Relaxed structures: P63/mmc Mg(0001) on Fm-3m LaSb(100)

15 cells of Mg(0001) on 6 of LaSb(100), with [11-20] along [011]; the film is strained by +2.0% and −1.9% in the plane and +0.1% along its normal. The learned potential PET-MAD placed the film on the substrate, for up to three pairs of terminations. DFT then relaxed up to 6 Å on each side of the interface, with the rest of the substrate held and the rest of the film rigid, and the same atoms of each slab alone.

The interface (La24Mg75Sb24), relaxed in r2SCAN+rVV10:
123
Lattice="-9.2471 0 0 -4.6235 -13.8706 0 0 0 38.4" pbc="T T F"
Sb -9.251 -13.856 7.643
Sb -4.627 -13.856 7.643
Sb -9.251 -9.233 7.643
Sb -4.627 -9.233 7.643
Sb -9.251 -4.609 7.643
Sb -4.627 -4.609 7.643
La -11.559 -11.541 7.804
La -6.935 -11.541 7.804
La -6.935 -6.918 7.804
La -2.312 -6.918 7.804
La -6.935 -2.294 7.804
La -2.312 -2.294 7.804
La -9.242 -13.858 10.931
La -4.619 -13.858 10.931
La -9.242 -9.234 10.931
La -4.619 -9.234 10.931
La -9.242 -4.611 10.931
La -4.619 -4.611 10.931
Sb -11.563 -11.548 10.961
Sb -6.94 -11.548 10.961
Sb -6.94 -6.924 10.961
Sb -2.316 -6.924 10.961
Sb -6.94 -2.301 10.961
Sb -2.316 -2.301 10.961
Sb -9.236 -13.859 14.198
Sb -4.64 -13.859 14.205
La -6.937 -11.551 14.223
La -11.564 -11.546 14.172
Sb -9.238 -9.233 14.179
Sb -4.638 -9.233 14.185
La -6.938 -6.928 14.217
La -2.314 -6.922 14.214
Sb -9.256 -4.614 14.176
Sb -4.62 -4.616 14.174
La -6.939 -2.302 14.175
La -2.312 -2.292 14.222
La -9.261 -9.24 17.341
La -9.254 -4.607 17.337
La -4.624 -4.61 17.328
La -13.832 -13.861 17.401
La -9.299 -13.861 17.384
Sb -11.564 -11.534 17.364
La -4.62 -9.241 17.355
Sb -6.94 -2.319 17.379
Sb -2.313 -6.934 17.574
Sb -6.947 -11.566 17.694
Sb -6.942 -6.906 17.669
Sb -2.322 -2.281 17.688
Mg -11.609 -11.133 20.217
Mg -6.987 -2.804 20.22
Mg -6.987 -8.399 20.299
Mg -2.363 -5.576 20.262
Mg -2.356 -0.043 20.283
Mg -8.553 -11.162 20.352
Mg -5.41 -11.161 20.362
Mg -10.039 -2.788 20.364
Mg -3.925 -2.783 20.363
Mg -5.445 -5.6 20.533
Mg -10.078 -8.362 20.574
Mg -3.902 -8.363 20.607
Mg -8.529 -5.594 20.557
Mg -8.526 -0.025 20.724
Mg -5.443 -0.027 20.703
Mg -6.978 -12.127 22.926
Mg -2.356 -3.794 22.947
Mg -8.508 -9.34 23.046
Mg -6.976 -6.588 23.003
Mg -10.075 -6.548 23.041
Mg -8.513 -3.762 23.04
Mg -5.441 -3.767 23.034
Mg -13.137 -12.059 23.063
Mg -10.065 -12.062 23.055
Mg -11.603 -9.348 23.056
Mg -5.454 -9.346 23.056
Mg -3.888 -6.544 23.052
Mg -6.975 -1.044 23.09
Mg -3.875 -1.03 23.06
Mg -0.836 -1.031 23.063
Mg -11.6 -11.132 25.633
Mg -8.518 -11.132 25.633
Mg -5.435 -11.132 25.633
Mg -10.059 -8.358 25.633
Mg -6.976 -8.358 25.633
Mg -3.894 -8.358 25.633
Mg -8.518 -5.583 25.633
Mg -5.435 -5.583 25.633
Mg -2.353 -5.583 25.633
Mg -10.059 -2.809 25.633
Mg -6.976 -2.809 25.633
Mg -3.894 -2.809 25.633
Mg -8.518 -0.035 25.633
Mg -5.435 -0.035 25.633
Mg -2.353 -0.035 25.633
Mg -13.141 -12.106 28.228
Mg -10.059 -12.106 28.228
Mg -6.977 -12.106 28.228
Mg -11.6 -9.332 28.228
Mg -8.518 -9.332 28.228
Mg -5.435 -9.332 28.228
Mg -10.059 -6.558 28.228
Mg -6.977 -6.558 28.228
Mg -3.894 -6.558 28.228
Mg -8.518 -3.783 28.228
Mg -5.435 -3.783 28.228
Mg -2.353 -3.783 28.228
Mg -6.977 -1.009 28.228
Mg -3.894 -1.009 28.228
Mg -0.812 -1.009 28.228
Mg -11.601 -11.133 30.844
Mg -8.518 -11.133 30.844
Mg -5.436 -11.133 30.844
Mg -10.059 -8.359 30.844
Mg -6.977 -8.359 30.844
Mg -3.895 -8.359 30.844
Mg -8.518 -5.585 30.844
Mg -5.436 -5.585 30.844
Mg -2.353 -5.585 30.844
Mg -10.059 -2.811 30.844
Mg -6.977 -2.811 30.844
Mg -3.895 -2.811 30.844
Mg -8.518 -0.036 30.844
Mg -5.436 -0.036 30.844
Mg -2.353 -0.036 30.844

The strained slab of P63/mmc Mg(0001) alone (Mg75), relaxed in r2SCAN+rVV10:
75
Lattice="-9.2471 0 0 -4.6235 -13.8706 0 0 0 24" pbc="T T F"
Mg -11.612 -11.132 6.796
Mg -8.53 -11.131 6.793
Mg -5.449 -11.132 6.792
Mg -10.071 -8.359 6.791
Mg -6.989 -8.358 6.792
Mg -3.908 -8.358 6.794
Mg -8.53 -5.584 6.793
Mg -5.448 -5.584 6.791
Mg -2.366 -5.585 6.793
Mg -10.072 -2.812 6.793
Mg -6.989 -2.811 6.796
Mg -3.906 -2.812 6.792
Mg -8.53 -0.036 6.8
Mg -5.448 -0.036 6.801
Mg -2.366 -0.038 6.791
Mg -13.153 -12.113 9.409
Mg -10.071 -12.113 9.409
Mg -6.988 -12.116 9.407
Mg -11.612 -9.338 9.408
Mg -8.53 -9.339 9.408
Mg -5.447 -9.34 9.408
Mg -10.07 -6.565 9.408
Mg -6.988 -6.565 9.406
Mg -3.905 -6.564 9.408
Mg -8.529 -3.791 9.409
Mg -5.447 -3.791 9.409
Mg -2.364 -3.792 9.409
Mg -6.989 -1.016 9.407
Mg -3.906 -1.017 9.407
Mg -0.823 -1.016 9.408
Mg -11.611 -11.13 11.998
Mg -8.529 -11.13 11.998
Mg -5.447 -11.13 11.998
Mg -10.07 -8.356 11.998
Mg -6.988 -8.356 11.998
Mg -3.905 -8.356 11.998
Mg -8.529 -5.582 11.998
Mg -5.447 -5.582 11.998
Mg -2.364 -5.582 11.998
Mg -10.07 -2.808 11.998
Mg -6.988 -2.808 11.998
Mg -3.905 -2.808 11.998
Mg -8.529 -0.034 11.998
Mg -5.447 -0.034 11.998
Mg -2.364 -0.034 11.998
Mg -13.153 -12.104 14.593
Mg -10.07 -12.104 14.593
Mg -6.988 -12.104 14.593
Mg -11.611 -9.33 14.593
Mg -8.529 -9.33 14.593
Mg -5.447 -9.33 14.593
Mg -10.07 -6.556 14.593
Mg -6.988 -6.556 14.593
Mg -3.905 -6.556 14.593
Mg -8.529 -3.782 14.593
Mg -5.447 -3.782 14.593
Mg -2.364 -3.782 14.593
Mg -6.988 -1.008 14.593
Mg -3.905 -1.008 14.593
Mg -0.823 -1.008 14.593
Mg -11.612 -11.132 17.209
Mg -8.53 -11.132 17.209
Mg -5.447 -11.132 17.209
Mg -10.071 -8.357 17.209
Mg -6.988 -8.357 17.209
Mg -3.906 -8.357 17.209
Mg -8.53 -5.583 17.209
Mg -5.447 -5.583 17.209
Mg -2.365 -5.583 17.209
Mg -10.071 -2.809 17.209
Mg -6.988 -2.809 17.209
Mg -3.906 -2.809 17.209
Mg -8.53 -0.035 17.209
Mg -5.447 -0.035 17.209
Mg -2.365 -0.035 17.209
